Relaxed point defects in Ti4TaN4 (I4/m)

Each is one defect in a periodic cell, named by the atoms that it adds and removes. Nearby atoms may have rearranged, and its site needn't be the most stable one. Unless it was free, the lattice is the bulk crystal's, which may come from another functional.

One interstitial N atom (N33Ta8Ti32), relaxed in r2SCAN with the lattice free:
73
Lattice="-6.6959 6.6959 0 6.6959 6.6959 0 0 -6.6959 -8.5493" pbc="T T T"
Ta 3.35 3.344 -6.502
N -1.314 -2.674 -6.421
Ti 0.681 -2.052 -6.41
N 2.672 -1.326 -6.411
Ti -2.041 -0.664 -6.408
Ti -4.646 0.675 -6.41
Ti 2.045 0.655 -6.408
N -2.668 1.318 -6.411
N 4.029 1.312 -6.421
Ti -0.677 2.043 -6.41
Ti 6.039 2.039 -6.408
N -5.372 2.666 -6.411
N 1.318 2.665 -6.421
Ta -3.346 3.344 -6.383
N -1.32 4.022 -6.411
Ti 0.662 4.649 -6.408
N 2.672 5.376 -6.421
Ti -2.045 6.012 -6.41
N 0.688 -2.034 -4.277
N -2.027 -0.69 -4.282
Ta 0.002 -0.004 -4.28
N 2.032 0.681 -4.282
Ti -2.666 1.278 -4.271
Ti 4.03 1.278 -4.288
N -0.683 2.025 -4.277
Ti -5.411 2.664 -4.271
Ti 1.285 2.664 -4.288
Ti -1.28 4.023 -4.271
Ti 5.415 4.023 -4.288
N 0.688 4.662 -4.282
Ti -4.025 5.409 -4.271
Ti 2.671 5.409 -4.288
N -2.027 6.006 -4.277
Ta 0.002 6.691 -4.28
N 2.032 7.377 -4.277
N -0.683 8.721 -4.282
Ti -0.657 2.039 -2.151
Ta 3.35 3.344 -2.177
Ti -6.034 4.649 -2.151
Ti -2.041 6.032 -2.151
Ti 2.045 7.351 -2.151
Ti 2.05 0.675 -2.149
N -2.667 1.312 -2.138
N 1.324 2.666 -2.148
Ta -3.346 3.344 -2.058
N -1.314 4.022 -2.138
N 5.376 4.022 -2.148
Ti 0.681 4.644 -2.149
N -4.024 5.376 -2.138
N 2.672 5.37 -2.148
Ti 4.651 6.012 -2.149
N -2.668 8.013 -2.148
Ti -0.677 8.739 -2.149
N 1.318 9.361 -2.138
N -0.675 2.021 -0.005
Ti 1.321 2.667 -0.005
N -3.346 3.344 -0.005
Ti -1.264 4.008 -0.005
N 0.701 4.67 -0.005
Ti -4.01 5.425 -0.005
Ti 2.674 5.373 -0.005
N -2.023 6.014 -0.005
N 4.676 5.992 -0.005
Ta -6.693 6.691 -0.005
Ta 0.002 6.691 -0.005
N -4.672 7.391 -0.005
N 2.028 7.369 -0.005
Ti -2.669 8.01 -0.005
Ti 4.015 7.958 -0.005
N -0.697 8.713 -0.005
Ti 1.269 9.375 -0.005
Ti -1.316 10.716 -0.005
N 0.68 11.362 -0.005
